Relaxed structures: amorphous SiO2/HfO2 with an oxide layer of 50% Al and 50% Mo

Each slab has the added oxide between SiO2 below and HfO2 above. Learned potentials melted, quenched and relaxed it. DFT then relaxed only its middle, for up to 12 steps.

A slab (Al4Hf24Mo4O114Si24), relaxed in r2SCAN:
170
Lattice="10.5 0 0 0 10.5 0 0 0 31" pbc="T T F"
O 4.485 0.013 5.38
O 4.401 7.62 5.443
O 4.502 2.638 5.927
O 2.312 8.982 6.02
Si 3.951 9.093 5.979
O 3.802 5.15 6.122
Si 5.057 1.201 6.377
O 6.688 1.162 6.542
Si 4.222 6.594 6.724
O 2.048 3.235 6.755
Si 3.596 3.694 6.771
O 0.42 6.954 7.157
Si 1.615 8.083 7.23
O 8.996 0.065 7.429
O 10.227 4.294 7.38
O 4.698 9.013 7.443
O 5.656 6.439 7.466
O 2.917 7.122 7.638
O 8.428 6.353 7.656
Si 7.608 0.792 7.858
O 4.47 0.941 7.894
Si 0.862 3.185 7.855
Si 9.959 5.845 7.896
O 0.477 1.61 8.038
O 0.916 9.347 8.03
Si 10.395 0.1 8.291
O 4.059 3.789 8.318
Si 6.963 6.134 8.358
O 6.933 4.547 8.649
Si 5.059 10.08 8.591
O 8.03 2.126 8.73
O 6.671 10.283 8.757
O 1.39 3.783 9.281
O 10.367 5.92 9.452
Si 7.257 3.264 9.552
O 6.789 7.053 9.651
O 9.896 0.194 9.847
O 5.872 2.494 9.801
Si 4.373 3.085 9.838
O 4.103 9.787 9.82
Si 0.88 4.958 10.283
O 3.56 1.784 10.488
O 8.491 8.76 10.659
O 2.206 5.692 10.812
O 8.051 3.746 10.881
Si 3.587 0.242 11.031
Si 7.524 7.535 10.994
O 4.489 4.132 11.112
Si 9.003 10.215 11.11
O 10.454 4.499 11.526
O 1.223 7.949 11.484
O 2.084 10.419 11.522
O 8.365 6.293 11.584
O 3.868 7.648 11.626
O 7.805 0.683 11.676
Si 8.882 4.783 11.827
Si 2.447 6.904 11.851
O 6.403 8.124 11.976
Si 1.062 9.374 12.214
O 4.6 10.143 12.182
O 10.081 9.979 12.299
Si 4.93 8.556 12.449
O 6.111 2.665 12.674
Si 4.971 3.857 12.672
Si 7.107 1.4 12.996
O 8.671 4.564 13.415
O 5.423 5.21 13.424
O 2.379 6.501 13.393
O 3.668 3.273 13.483
O 1.293 1.509 13.799
O 8.43 2.012 13.802
O 1.445 9.072 13.802
O 6.424 0.405 14.039
O 10.178 6.962 14.134
O 4.947 8.18 14.059
O 1.022 4.286 14.291
Mo 2.101 2.984 14.432
O 7.357 7.013 14.403
Al 5.595 6.537 14.545
Al 1.417 7.348 14.544
O 3.536 0.171 14.649
Al 1.838 0.054 14.717
Mo 8.723 3.431 14.941
Mo 8.858 6.928 15.299
Hf 5.156 10.124 15.421
O 7.194 3.207 15.842
O 9.957 2.756 15.857
O 8.935 5.3 15.994
O 9.296 8.598 15.997
O 2.382 2.652 16.119
O 1.65 7.213 16.197
O 1.235 0.102 16.27
O 5.433 6.379 16.29
O 7.229 10.218 16.546
O 5.012 1.08 16.787
O 4.579 8.738 16.952
Hf 6.812 1.711 17.165
O 7.463 7.588 17.179
Si 8.212 9.08 17.16
Hf 1.94 1.112 17.761
Mo 5.564 7.528 17.8
Al 1.411 6.981 17.871
O 10.208 7.043 18.369
O 0.332 2.037 18.539
O 8.855 9.536 18.509
O 8.202 1.595 18.599
O 6.035 2.884 18.602
O 1.878 5.437 18.659
O 2.817 2.823 18.77
O 0.916 10.15 18.812
O 3.429 0.329 19.027
O 6.228 8.765 19.049
O 4.911 6.496 19.093
O 2.501 7.834 19.085
O 9.434 4.256 19.201
Hf 1.014 3.756 19.348
Hf 9.724 0.482 19.568
Hf 4.433 1.981 19.603
Hf 9.273 6.194 19.805
Hf 7.742 3.2 19.883
O 7.351 5.413 19.925
Hf 2.208 9.53 20.214
O 6.052 0.947 20.631
Hf 2.347 6.428 20.587
O 0.459 5.473 20.792
O 9.136 2.083 20.945
O 3.71 4.795 20.901
Hf 6.784 9.552 20.902
Hf 5.64 5.589 21.026
O 8.74 9.719 21.076
O 1.347 3.075 21.165
O 6.229 3.519 21.223
O 1.115 8.019 21.226
O 0.776 0.191 21.305
O 3.902 2.089 21.511
O 6.481 7.718 21.649
O 3.523 9.917 21.658
O 9.122 6.947 21.811
O 3.53 7.064 22.129
Hf 0.129 1.925 22.382
Hf 2.929 3.604 22.524
Hf 5.628 1.835 22.637
Hf 10.236 8.927 22.613
Hf 10.349 5.504 22.846
O 6.3 5.567 22.886
O 6.392 10.337 22.907
O 1.847 5.207 23.051
Hf 2.75 0.116 23.286
O 9.94 3.541 23.333
O 9.899 0.373 23.429
Hf 7.613 7.159 23.368
O 1.998 2.044 23.459
O 7.42 2.248 23.624
O 4.632 3.668 23.561
O 1.465 9.171 23.59
O 0.378 7.082 23.838
Hf 2.47 7.24 23.842
O 8.555 8.839 23.985
O 4.467 0.859 24.11
O 8.676 5.581 24.074
Hf 8.188 0.497 24.544
O 3.587 8.973 24.542
Hf 5.506 9.424 24.524
Hf 5.274 5.381 24.584
O 6.072 7.452 24.694
Hf 8.312 3.624 24.759
O 3.52 6.113 25.086
O 6.658 4.383 25.558
O 8.911 1.968 25.663
O 6.746 10.305 25.714

A slab (Al4Hf24Mo4O114Si24), relaxed in r2SCAN:
170
Lattice="10.5 0 0 0 10.5 0 0 0 30" pbc="T T F"
O 0.985 2.749 5.378
O 1.237 5.369 5.504
O 4.037 5.784 5.575
O 2.299 7.861 5.729
O 2.121 0.061 5.751
O 10.129 0.573 5.752
O 9.185 4.072 5.96
Si 1.067 1.28 6.087
O 7.373 2.01 6.139
Si 0.334 4.105 6.075
O 6.572 4.59 6.063
Si 2.515 6.272 6.052
O 6.233 7.219 6.123
O 8.583 8.67 6.057
Si 5.492 5.781 6.389
Si 7.741 3.559 6.591
Si 1.964 9.177 6.626
O 6.373 9.893 6.596
Si 9.562 9.841 6.665
Si 7.108 8.425 6.756
Si 7.122 0.737 7.154
O 0.416 9.106 7.176
O 8.574 0.166 7.682
O 1.441 1.63 7.655
O 0.587 4.054 7.675
O 2.531 6.176 7.67
O 5.068 5.57 7.949
O 2.905 9.26 7.953
O 7.752 3.458 8.247
O 3.155 3.699 8.22
O 7.347 8.009 8.315
O 6.284 1.317 8.411
Si 1.657 3.068 8.392
Si 3.575 5.255 8.504
O 3.861 1.267 9.237
Si 3.288 10.195 9.197
O 4.847 9.649 9.473
Si 5.372 0.739 9.575
O 7.63 5.817 9.625
Si 7.858 4.204 9.691
Si 7.624 7.421 9.765
O 1.219 2.446 9.877
O 3.571 5.792 10.031
O 9.018 8.123 10.178
O 2.044 10.304 10.189
O 10.07 0.126 10.425
O 9.284 4.08 10.492
Si 0.975 0.972 10.612
O 6.707 3.455 10.572
O 6.477 7.91 10.838
O 6.05 0.653 11.055
Si 9.457 9.323 11.197
Si 3.965 5.494 11.573
Mo 5.848 9.39 11.794
O 5.569 5.357 11.856
O 3.206 4.177 12.011
O 4.191 9.24 11.953
Si 6.413 3.969 12.112
Si 9.445 4.45 12.085
O 8.191 9.701 12.114
O 1.083 1.198 12.193
O 10.479 8.557 12.225
O 10.013 5.947 12.383
O 7.911 4.363 12.65
O 3.632 6.691 12.707
O 0.038 3.5 12.77
O 5.499 3.031 13.038
Si 10.013 7.333 13.187
Si 0.961 2.294 13.371
Al 3.809 3.374 13.439
O 6.21 9.178 13.511
O 8.493 7.596 13.791
O 7.723 0.806 13.988
O 2.42 2.516 13.962
Al 7.997 9.461 13.956
Mo 4.306 6.394 14.435
O 0.481 7.468 14.505
O 0.024 1.742 14.595
O 3.902 4.697 14.701
O 6.072 6.495 14.711
O 8.155 3.381 14.984
O 9.558 9.716 15.019
Mo 8.719 1.808 15.05
Al 7.65 7.014 15.302
Si 0.327 8.776 15.456
O 1.662 9.704 15.505
O 3.498 7.322 15.584
O 7.435 8.696 15.879
O 8.6 5.892 16.182
O 8.199 1.179 16.631
O 3.112 1.325 16.676
O 10.425 8.441 17.026
Mo 1.961 0.158 17.096
Hf 8.586 9.662 17.184
O 10.15 3.768 17.266
Si 8.863 4.787 17.331
O 0.254 0.777 17.421
O 7.588 3.885 17.69
O 2.628 9.312 18.105
O 7.776 0.158 18.728
O 9.27 5.718 18.695
O 8.449 8.185 18.668
Hf 0.342 2.654 18.776
O 4.978 6.303 18.825
O 5.274 3.667 18.949
O 2.082 3.818 18.856
O 2.025 1.244 18.985
O 5.232 1.184 18.969
Hf 6.982 2.457 18.965
O 1.819 6.747 18.991
Hf 10.427 7.552 19.049
Hf 3.722 7.767 19.247
O 5.566 8.74 19.259
O 8.994 2.229 19.425
Hf 3.671 2.595 19.405
Al 7.111 8.081 19.817
O 0.14 9.363 19.951
O 0.164 4.031 20.449
Hf 1.924 5.199 20.411
Hf 5.389 5.164 20.362
Hf 8.811 0.341 20.471
O 7.199 4.025 20.458
Hf 5.444 10.392 20.49
Hf 8.903 5.005 20.593
O 3.512 9.321 20.611
Hf 1.83 10.468 20.555
O 3.624 4.087 20.82
O 7.146 6.592 20.8
O 7.032 1.407 20.936
O 3.58 6.625 20.947
O 10.452 6.624 20.884
O 0.206 1.247 20.968
O 3.584 1.342 21.005
O 7.31 9.392 20.957
O 1.853 0.21 22.599
O 5.362 0.214 22.597
O 8.863 0.213 22.592
O 1.85 5.462 22.601
O 5.36 5.467 22.597
O 8.857 5.466 22.603
O 1.855 2.734 22.799
O 5.358 2.738 22.789
O 8.856 2.741 22.79
O 1.865 7.987 22.796
O 5.365 7.99 22.787
O 8.868 7.988 22.795
Hf 0.104 1.62 23.082
Hf 3.608 1.623 23.084
Hf 7.109 1.622 23.078
Hf 0.114 6.871 23.089
Hf 3.614 6.874 23.082
Hf 7.114 6.873 23.083
Hf 1.856 4.206 24.184
Hf 5.359 4.207 24.178
Hf 8.857 4.206 24.184
Hf 1.865 9.456 24.184
Hf 5.367 9.456 24.179
Hf 8.867 9.459 24.18
O 7.118 0.247 24.547
O 0.109 0.245 24.553
O 3.611 0.247 24.552
O 0.102 3.054 24.611
O 3.61 3.058 24.609
O 7.106 3.057 24.607
O 0.108 5.495 24.561
O 3.607 5.497 24.55
O 7.105 5.499 24.556
O 0.119 8.303 24.616
O 3.62 8.306 24.611
O 7.114 8.306 24.608

A slab (Al4Hf24Mo4O114Si24), relaxed in r2SCAN:
170
Lattice="10.5 0 0 0 10.5 0 0 0 30" pbc="T T F"
O 5.09 1.649 5.476
O 2.459 2.173 5.492
O 3.092 10.142 5.459
O 7.808 2.2 5.741
O 2.63 7.328 5.766
Si 3.602 1.123 5.962
O 6.095 4.151 6.003
O 10.441 2.784 6.056
O 2.141 4.635 6.15
O 9.418 0.23 6.22
Si 6.279 2.517 6.193
O 0.182 6.115 6.212
Si 3.26 8.761 6.309
Si 1.507 3.139 6.389
Si 9.194 1.832 6.518
Si 1.749 6.162 6.542
O 4.846 8.746 6.533
O 8.343 5.433 6.649
O 9.32 8.074 6.776
O 6.265 6.781 6.949
Si 6.777 5.261 6.993
Si 9.443 6.507 7.148
O 7.219 9.412 7.071
Si 8.832 9.543 7.172
Si 6.088 8.315 7.439
O 3.617 1.126 7.592
O 6.202 2.205 7.792
O 2.619 8.9 7.787
O 1.699 2.822 7.984
O 8.988 1.961 8.143
O 1.749 6.509 8.149
O 6.53 4.688 8.493
Si 3.077 2.262 8.62
O 4.138 3.494 8.72
O 9.324 9.931 8.671
O 9.465 6.393 8.779
Si 5.746 3.326 8.87
Si 2.61 7.685 8.861
O 5.972 8.357 9.072
O 3.969 6.852 9.175
Si 9.189 0.902 9.346
O 2.992 1.619 10.108
Si 5.213 7.364 10.086
O 0.027 1.314 10.171
O 1.907 8.138 10.247
O 6.09 2.876 10.35
O 7.955 0.896 10.386
Si 9.475 6.487 10.405
O 6.03 6.17 10.762
O 0.457 6.006 10.925
O 8.452 5.425 11.083
O 9.224 7.937 11.052
O 4.631 8.164 11.366
Si 1.437 7.137 11.467
Si 3.017 1.859 11.708
Si 0.173 1.479 11.779
Si 5.829 2.929 11.932
Si 7.084 5.661 11.898
Si 7.995 0.96 12.02
O 1.515 2.333 12.13
O 2.752 6.458 12.121
O 4.22 2.83 12.18
O 9.253 1.99 12.371
O 0.416 10.466 12.364
O 3.268 0.421 12.492
O 6.557 1.582 12.528
O 6.514 4.268 12.481
Al 9.579 8.862 12.515
Si 3.925 7.42 12.65
O 0.864 8.151 12.62
O 8.301 10.04 12.631
Al 1.861 9.685 13.012
O 7.293 6.713 13.13
O 3.368 8.762 13.394
Al 4.633 10.105 13.529
O 4.853 6.626 13.672
O 5.954 9.007 13.683
Si 6.199 7.472 14.097
O 9.249 8.141 14.276
O 5.509 3.487 14.834
O 1.603 9.907 14.764
O 4.819 0.71 14.86
O 0.68 4.551 15.628
O 2.831 7.423 15.611
O 6.47 7.389 15.699
Mo 5.343 2.16 15.852
Mo 9.089 7.862 16.024
Mo 1.999 8.799 16.106
O 8.757 6.261 16.615
O 0.313 8.209 16.603
O 6.825 2.017 16.827
O 9.32 2.755 16.875
O 8.271 9.157 16.883
O 4.049 2.538 16.998
Mo 0.388 3.633 17.007
O 1.504 2.246 17.055
O 3.082 9.729 17.119
Al 5.678 7.208 17.286
O 4.582 5.872 17.501
O 10.075 4.695 18.407
Hf 8.183 2.14 18.464
O 1.872 4.174 18.535
O 7.02 7.252 18.547
O 4.858 8.311 18.468
O 9.559 0.535 18.603
Hf 2.896 2.247 18.67
O 7.094 0.411 18.797
O 7.381 4.095 18.823
O 2.171 7.542 18.814
O 9.624 7.621 18.83
O 1.798 0.469 18.94
Hf 3.286 5.679 18.924
Hf 8.521 5.87 19.023
Hf 8.532 9.373 19.025
Hf 3.23 9.421 19.232
O 4.268 0.839 19.257
O 4.214 3.681 19.479
O 9.741 2.548 20.039
Hf 0.359 0.741 20.241
Hf 5.855 0.431 20.333
Hf 0.538 4.18 20.271
Hf 5.942 4.198 20.278
O 4.667 6.001 20.349
Hf 0.617 7.589 20.269
Hf 5.813 7.639 20.264
O 9.934 9.411 20.51
O 1.816 2.428 20.646
O 9.839 5.832 20.605
O 6.764 2.305 20.665
O 1.899 5.789 20.71
O 7.181 5.897 20.732
O 7.217 9.228 20.683
O 4.63 9.269 20.74
O 1.921 9.214 20.793
O 0.729 0.591 22.392
O 5.978 0.586 22.403
O 0.724 4.086 22.392
O 5.974 4.081 22.405
O 0.726 7.588 22.393
O 5.975 7.577 22.405
O 3.258 0.585 22.587
O 8.506 0.584 22.597
O 3.254 4.09 22.59
O 8.501 4.081 22.605
O 3.255 7.588 22.589
O 8.504 7.583 22.6
Hf 2.14 2.337 22.871
Hf 7.389 2.331 22.892
Hf 2.139 5.838 22.873
Hf 7.389 5.832 22.891
Hf 2.14 9.338 22.873
Hf 7.393 9.333 22.887
Hf 4.724 0.584 23.984
Hf 9.981 0.584 23.982
Hf 4.722 4.085 23.986
Hf 9.981 4.082 23.984
Hf 4.723 7.584 23.986
Hf 9.979 7.584 23.983
O 0.776 2.337 24.349
O 0.775 5.835 24.35
O 0.775 9.339 24.348
O 3.577 2.336 24.4
O 6.019 2.331 24.364
O 8.834 2.331 24.417
O 3.577 5.838 24.405
O 6.02 5.83 24.364
O 8.835 5.835 24.413
O 3.576 9.336 24.408
O 6.019 9.334 24.355
O 8.833 9.335 24.413

A slab (Al4Hf24Mo4O114Si24), relaxed in r2SCAN:
170
Lattice="10.5 0 0 0 10.5 0 0 0 30" pbc="T T F"
O 4.387 8.602 5.394
O 2.157 7.042 5.534
O 7.006 9.18 5.559
O 1.742 9.541 5.612
O 4.971 0.527 5.804
O 9.665 8.575 5.822
Si 2.89 8.423 5.97
Si 5.517 9.542 6.111
O 5.868 2.868 6.249
O 10.315 5.756 6.214
O 10.125 0.453 6.342
O 2.182 4.626 6.274
O 7.888 6.806 6.318
O 8.047 4.34 6.418
Si 8.16 8.385 6.393
Si 0.329 9.527 6.432
Si 1.388 6 6.511
O 3.144 2.26 6.557
Si 4.702 1.822 6.715
O 0.4 2.81 6.732
Si 8.85 5.644 6.882
Si 1.938 3.24 7.037
Si 7.188 3.207 7.14
Si 9.874 1.693 7.313
O 8.286 2.009 7.296
O 3.113 8.473 7.586
O 5.635 9.435 7.724
O 1.496 6.551 8.043
O 8.072 8.752 7.987
O 0.643 9.047 7.969
O 4.987 1.571 8.308
O 8.966 5.626 8.506
Si 1.843 8.073 8.511
O 1.97 3.516 8.621
O 6.578 3.609 8.61
O 10.328 1.296 8.798
Si 6.776 9.222 8.851
Si 5.421 2.718 9.405
O 6.209 8.037 9.837
O 7.196 10.493 9.778
O 3.956 2.941 10.019
Si 2.431 3.396 10.116
Si 9.184 5.69 10.121
O 2.163 8.149 10.068
Si 0.093 1.371 10.388
O 0.168 5.388 10.648
O 8.834 7.16 10.714
O 1.151 2.583 10.756
O 6.21 2.834 10.83
O 8.262 4.558 10.825
O 0.994 0.126 10.897
O 2.603 4.749 10.95
O 5.862 5.562 10.978
O 9.098 1.383 11.084
Si 7.867 0.311 11.243
Si 5.771 7.191 11.167
Si 6.781 4.267 11.379
O 4.26 7.592 11.565
Si 2.672 7.925 11.602
Si 1.327 5.293 11.783
O 3.51 0.989 11.865
O 8.566 9.494 11.873
Si 8.43 7.903 12.101
Si 2.015 0.28 12.176
O 6.582 0.712 12.199
O 1.782 6.761 12.283
O 6.854 7.561 12.346
O 2.377 9.237 12.498
O 6.774 3.946 12.958
O 1.04 4.273 12.985
Mo 4.967 1.08 13.137
O 1.329 1.219 13.284
O 9.421 7.463 13.34
Al 1.782 2.849 13.707
O 4.61 10.06 13.713
O 3.62 2.537 13.948
Si 7.365 4.076 14.445
O 8.286 5.429 14.424
O 4.977 7.592 14.54
O 5.855 1.635 14.673
O 8.399 2.938 14.919
Mo 9.728 6.458 14.93
O 1.01 6.395 15.19
O 8.318 10.279 15.284
O 1.741 3.366 15.405
O 6.197 4.271 15.51
O 0.52 9.333 15.591
Al 3.481 2.919 15.699
Al 6.838 0.65 15.754
O 9.103 7.446 16.146
Mo 4.948 8.181 16.102
O 5.769 9.794 16.183
O 10.028 4.799 16.348
Mo 9.762 10.12 16.382
O 3.714 4.587 16.489
O 3.253 7.909 16.625
O 10.304 1.334 16.699
Hf 1.573 4.992 16.664
Hf 9.177 2.969 16.75
Al 5.415 5.031 16.815
O 3.376 1.726 16.927
O 5.858 6.788 16.945
O 7.419 1.706 17.033
O 9.313 9.319 17.913
O 1.449 3.705 18.265
O 6.129 4.666 18.358
O 1.438 6.284 18.404
O 4.891 8.642 18.533
O 8.497 3.539 18.55
O 1.373 8.861 18.56
Hf 2.77 2.083 18.748
Hf 3.029 7.699 18.719
Hf 6.687 2.379 18.817
O 8.267 6.715 18.848
O 4.734 2.756 18.987
Hf 10.154 7.635 18.989
Hf 6.32 7.08 19.155
O 1.021 1.218 19.347
O 4.199 6.151 19.335
O 6.444 0.624 19.582
O 3.362 0.466 19.861
Hf 1.11 4.582 20.132
Hf 4.936 4.457 20.155
Hf 8.387 4.884 20.166
Hf 5.081 9.909 20.165
Hf 1.449 10.059 20.192
O 10.167 5.994 20.26
O 2.973 3.621 20.531
O 6.771 3.334 20.622
O 10.091 3.505 20.639
O 6.561 5.792 20.621
O 3.085 8.538 20.579
O 6.45 8.45 20.593
O 10.302 8.712 20.584
O 1.377 4.582 22.276
O 4.878 4.583 22.278
O 8.38 4.579 22.277
O 1.386 9.833 22.272
O 4.885 9.828 22.273
O 8.379 9.831 22.275
O 1.378 2.057 22.47
O 4.881 2.054 22.463
O 8.376 2.054 22.468
O 1.375 7.305 22.471
O 4.879 7.303 22.474
O 8.383 7.301 22.465
Hf 3.129 3.172 22.756
Hf 6.628 3.174 22.758
Hf 10.127 3.172 22.759
Hf 3.128 8.419 22.756
Hf 6.632 8.42 22.757
Hf 10.128 8.421 22.756
Hf 1.38 0.584 23.857
Hf 4.881 0.584 23.855
Hf 8.378 0.586 23.859
Hf 1.374 5.834 23.862
Hf 4.876 5.833 23.863
Hf 8.379 5.835 23.86
O 3.126 4.538 24.232
O 6.625 4.542 24.233
O 10.126 4.542 24.232
O 3.133 9.788 24.227
O 6.632 9.791 24.23
O 10.133 9.794 24.224
O 3.133 1.73 24.28
O 6.626 1.735 24.286
O 10.127 1.734 24.285
O 3.122 6.98 24.286
O 6.631 6.983 24.284
O 10.125 6.986 24.291

A slab (Al4Hf24Mo4O114Si24), relaxed in r2SCAN:
170
Lattice="10.5 0 0 0 10.5 0 0 0 30" pbc="T T F"
O 2.104 0.169 5.53
O 1.002 2.716 5.467
O 2.278 7.878 5.489
O 9.487 4.816 5.585
O 1.642 5.239 5.596
O 3.65 2.209 5.732
O 10.461 9.365 5.792
Si 0.465 4.179 6.01
Si 2.14 1.703 6.082
Si 1.547 9.244 6.071
O 7.857 9.764 6.138
O 6.905 5.936 6.233
O 4.192 6.049 6.174
Si 2.596 6.413 6.194
O 9.032 7.354 6.175
O 5.622 3.816 6.331
Si 8.516 5.862 6.446
O 6.033 1.217 6.504
Si 9.152 8.893 6.603
Si 4.952 2.414 6.68
Si 5.515 5.344 6.847
Si 6.982 0.121 7.206
O 0.287 3.91 7.6
O 2.01 1.713 7.718
O 2.138 6.531 7.749
O 1.738 9.137 7.674
O 8.753 5.523 8.01
O 6.092 9.52 8.036
O 8.085 0.843 8.19
O 4.447 2.524 8.231
O 9.304 9.105 8.239
O 5.449 5.414 8.483
O 3.814 0.083 8.598
Si 2.284 7.912 8.571
Si 9.769 4.477 8.7
Si 3.244 1.565 8.76
O 3.886 8.082 8.82
Si 4.805 9.402 9.007
Si 9.229 0.011 9.066
O 0.015 1.01 9.278
O 8.843 3.263 9.289
Si 5.831 5.222 10.026
O 10.391 5.258 9.982
O 1.542 7.994 10.004
O 2.514 1.691 10.192
O 6.449 3.749 10.238
Si 0.913 1.612 10.518
O 5.28 9.363 10.528
O 9.026 9.879 10.543
Si 7.899 3.158 10.616
O 6.811 6.286 10.892
O 0.611 3.095 11.035
O 4.617 5.497 11.126
O 7.684 1.664 11.171
Si 10.269 4.415 11.368
Si 1.822 8.378 11.561
O 8.723 4.046 11.721
O 3.089 9.385 11.696
O 0.519 0.704 11.786
Si 9.877 10.053 11.914
Si 5.69 6.294 12.104
Si 4.748 9.42 12.107
O 0.362 8.778 12.213
O 2.285 7.013 12.323
O 6.032 10.419 12.487
Si 7.333 0.866 12.569
O 0.416 5.185 12.623
O 5.235 7.784 12.635
O 3.048 4.34 13.044
O 8.697 10.483 12.952
O 6.009 5.511 13.514
Mo 2.026 5.577 13.472
O 6.94 1.979 13.67
O 4.244 9.57 13.843
Al 4.869 8.003 14.48
O 3.519 6.737 14.599
O 1.372 5.16 15.096
O 6.553 7.972 15.116
Al 6.271 1.558 15.208
Mo 6.442 4.897 15.293
Al 3.599 10.289 15.342
O 7.318 0.131 15.45
O 8.086 5.138 15.555
O 1.368 7.764 15.834
O 1.947 10.486 15.771
O 4.774 0.945 15.936
O 6.064 3.2 15.887
Si 2.881 7.325 16.032
O 3.99 8.588 16.108
O 3.216 3.074 16.24
Mo 7.558 9.063 16.203
O 9.339 8.959 16.331
O 5.608 5.815 16.481
Hf 1.813 4.267 16.858
Hf 0.87 9.388 16.926
O 8.368 1.962 17.068
O 3.023 6.119 17.096
O 0.412 2.774 17.3
Hf 4.337 2.414 17.725
O 6.813 9.32 17.721
O 7.846 6.975 18.241
O 2.341 8.709 18.219
O 0.093 0.329 18.286
Mo 9.5 2.282 18.282
O 3.051 0.96 18.436
O 0.647 5.052 18.388
O 3.051 3.994 18.543
O 5.574 4.074 18.547
O 5.532 0.853 18.61
Hf 4.372 5.79 18.679
O 5.011 7.719 18.734
O 10.375 8.07 18.842
Hf 4.209 9.648 18.878
O 8.685 3.868 18.971
Hf 9.512 6.139 19.022
Al 9.633 9.805 19.469
O 8.726 1.083 19.596
Hf 6.854 7.661 19.88
O 2.85 6.203 19.96
Hf 6.834 0.626 20.126
Hf 1.882 1.047 20.149
Hf 1.739 4.312 20.131
Hf 6.919 4.311 20.097
Hf 1.626 7.939 20.066
O 8.093 9.268 20.092
O 0.405 2.598 20.189
O 5.608 5.9 20.447
O 2.963 9.626 20.419
O 8.15 6.023 20.499
O 5.598 9.513 20.503
O 6.202 2.516 20.628
O 2.884 2.624 20.634
O 0.386 6.119 20.631
O 0.422 9.706 20.655
O 1.558 0.811 22.237
O 6.805 0.807 22.225
O 1.561 4.309 22.243
O 6.808 4.314 22.227
O 1.558 7.804 22.236
O 6.806 7.806 22.231
O 4.278 0.8 22.425
O 9.534 0.81 22.426
O 4.284 4.303 22.434
O 9.535 4.306 22.431
O 4.282 7.8 22.431
O 9.533 7.808 22.425
Hf 0.152 2.558 22.725
Hf 5.395 2.552 22.709
Hf 0.152 6.057 22.722
Hf 5.401 6.053 22.719
Hf 0.149 9.557 22.716
Hf 5.396 9.552 22.714
Hf 2.814 0.799 23.822
Hf 8.061 0.806 23.81
Hf 2.817 4.3 23.827
Hf 8.062 4.306 23.814
Hf 2.814 7.798 23.822
Hf 8.065 7.807 23.813
O 3.966 2.546 24.244
O 1.522 2.551 24.2
O 6.77 2.559 24.176
O 9.21 2.555 24.246
O 3.966 6.048 24.249
O 1.522 6.059 24.199
O 6.771 6.058 24.192
O 9.211 6.059 24.24
O 3.965 9.549 24.247
O 1.522 9.556 24.188
O 6.77 9.562 24.183
O 9.211 9.557 24.239
